Relaxed structures: Fm-3m LaP(100) on F-43m InP(100)

2 cells of LaP(100) on 2 of InP(100), with [010] along [001]; the film is strained by −2.7% and −2.7% in the plane and +0.7% along its normal. The learned potential PET-MAD placed the film on the substrate, for up to three pairs of terminations. DFT then relaxed up to 6 Å on each side of the interface, with the rest of the substrate held and the rest of the film rigid, and the same atoms of each slab alone.

The interface (16 In, 16 La and 32 P atoms), relaxed in r2SCAN+rVV10:
64
Lattice="4.162 4.162 0 -4.162 4.162 0 0 0 60.48" pbc="T T F"
In -0.001 0.005 7.687
P 0.001 2.387 7.894
P 0.001 5.946 7.892
In -2.08 6.242 9.447
In 2.078 6.242 9.448
P -2.088 4.161 10.935
P 2.088 4.16 10.935
In 0 0 12.399
In 0 4.162 12.399
P 0 2.081 13.87
P 0 6.243 13.87
In -2.081 2.081 15.342
In 2.081 2.081 15.342
P -2.081 4.162 16.813
P 2.081 4.162 16.813
In 0 0 18.285
In 0 4.162 18.285
P 0 2.081 19.756
P 0 6.243 19.756
In -2.081 2.081 21.228
In 2.081 2.081 21.228
P -2.081 4.162 22.699
P 2.081 4.162 22.699
In 0 0 24.171
In 0 4.162 24.171
P 0 2.09 25.637
P 0.001 6.234 25.636
In -2.08 6.241 27.118
In 2.081 6.242 27.118
P -2.359 4.161 28.615
P 2.362 4.161 28.614
In 0.001 4.154 29.306
P 0.003 2.261 31.632
P 0.003 6.069 31.635
La -2.204 4.166 31.68
La 2.209 4.166 31.679
La 0.003 2.116 34.702
P -2.125 4.165 34.706
P 2.131 4.165 34.705
La 0.003 6.215 34.701
P 0.003 2.084 37.75
La -2.078 4.165 37.75
La 2.084 4.165 37.75
P 0.003 6.246 37.75
La 0.003 2.084 40.796
P -2.078 4.165 40.796
P 2.084 4.165 40.796
La 0.003 6.246 40.796
P 0.003 2.084 43.843
La -2.078 4.165 43.843
La 2.084 4.165 43.843
P 0.003 6.246 43.843
La 0.003 2.084 46.89
P -2.078 4.165 46.89
P 2.084 4.165 46.89
La 0.003 6.246 46.89
P -0.001 2.09 49.917
La -2.077 4.172 49.884
La 2.085 4.172 49.884
P -0.001 6.252 49.917
La 0.005 2.096 52.85
La 0.005 6.258 52.85
P -2.078 4.176 52.901
P 2.084 4.176 52.901

The strained slab of Fm-3m LaP(100) alone (16 La and 16 P atoms), relaxed in r2SCAN+rVV10:
32
Lattice="4.162 4.162 0 -4.162 4.162 0 0 0 34.56" pbc="T T F"
P 0.007 2.075 6.659
La -2.074 4.156 6.673
La 2.088 4.156 6.673
P 0.007 6.237 6.659
P -2.074 4.155 9.648
P 2.088 4.155 9.648
La 0.007 2.074 9.66
La 0.007 6.236 9.66
P 0.007 2.073 12.712
La -2.074 4.154 12.712
La 2.088 4.154 12.712
P 0.007 6.235 12.712
La 0.007 2.073 15.758
P -2.074 4.154 15.758
P 2.088 4.154 15.758
La 0.007 6.235 15.758
P 0.007 2.073 18.805
La -2.074 4.154 18.805
La 2.088 4.154 18.805
P 0.007 6.235 18.805
La 0.007 2.073 21.851
P -2.074 4.154 21.851
P 2.088 4.154 21.851
La 0.007 6.235 21.851
La -2.073 4.161 24.845
La 2.089 4.161 24.845
P 0.003 2.079 24.879
P 0.003 6.241 24.879
La 0.009 2.085 27.811
La 0.009 6.247 27.811
P -2.075 4.165 27.862
P 2.087 4.165 27.862

The interface (16 In, 16 La and 32 P atoms), relaxed in r2SCAN+rVV10:
64
Lattice="4.162 4.162 0 -4.162 4.162 0 0 0 60.48" pbc="T T F"
P 0.004 6.188 7.01
In -1.606 6.25 8.832
In 1.603 6.253 8.842
P -2.086 4.17 10.243
P 2.081 4.167 10.24
In -0.003 0.025 11.739
In -0.002 4.137 11.735
P 0 2.081 13.203
P 0 6.243 13.203
In -2.081 2.081 14.675
In 2.081 2.081 14.675
P -2.081 4.162 16.146
P 2.081 4.162 16.146
In 0 0 17.618
In 0 4.162 17.618
P 0 2.081 19.089
P 0 6.243 19.089
In -2.081 2.081 20.561
In 2.081 2.081 20.561
P -2.081 4.162 22.032
P 2.081 4.162 22.032
In 0 0 23.504
In 0 4.162 23.504
P 0 2.081 24.975
P 0 6.243 24.975
In -2.038 2.104 26.46
In 2.038 2.104 26.46
P -2.228 4.173 27.935
P 2.226 4.173 27.935
In -0.001 4.613 29.075
In -0.001 7.461 29.507
P -0.003 2.574 30.581
La -2.072 5.405 32.226
La 2.065 5.405 32.225
P -0.004 7.534 32.224
P -0.004 3.285 32.613
P -2.074 5.4 35.292
P 2.066 5.4 35.291
La -0.004 7.484 35.315
La -0.004 3.305 35.391
P -0.004 3.313 38.369
La -2.085 5.394 38.369
La 2.077 5.394 38.369
P -0.004 7.475 38.369
La -0.004 3.313 41.416
P -2.085 5.394 41.416
P 2.077 5.394 41.416
La -0.004 7.475 41.416
P -0.004 3.313 44.462
La -2.085 5.394 44.462
La 2.077 5.394 44.462
P -0.004 7.475 44.462
La -0.004 3.313 47.509
P -2.085 5.394 47.509
P 2.077 5.394 47.509
La -0.004 7.475 47.509
P -0.008 3.319 50.536
La -2.084 5.401 50.503
La 2.078 5.401 50.503
P -0.008 7.481 50.536
La -0.002 3.325 53.469
P -2.086 5.405 53.52
P 2.076 5.404 53.52
La -0.002 7.487 53.469
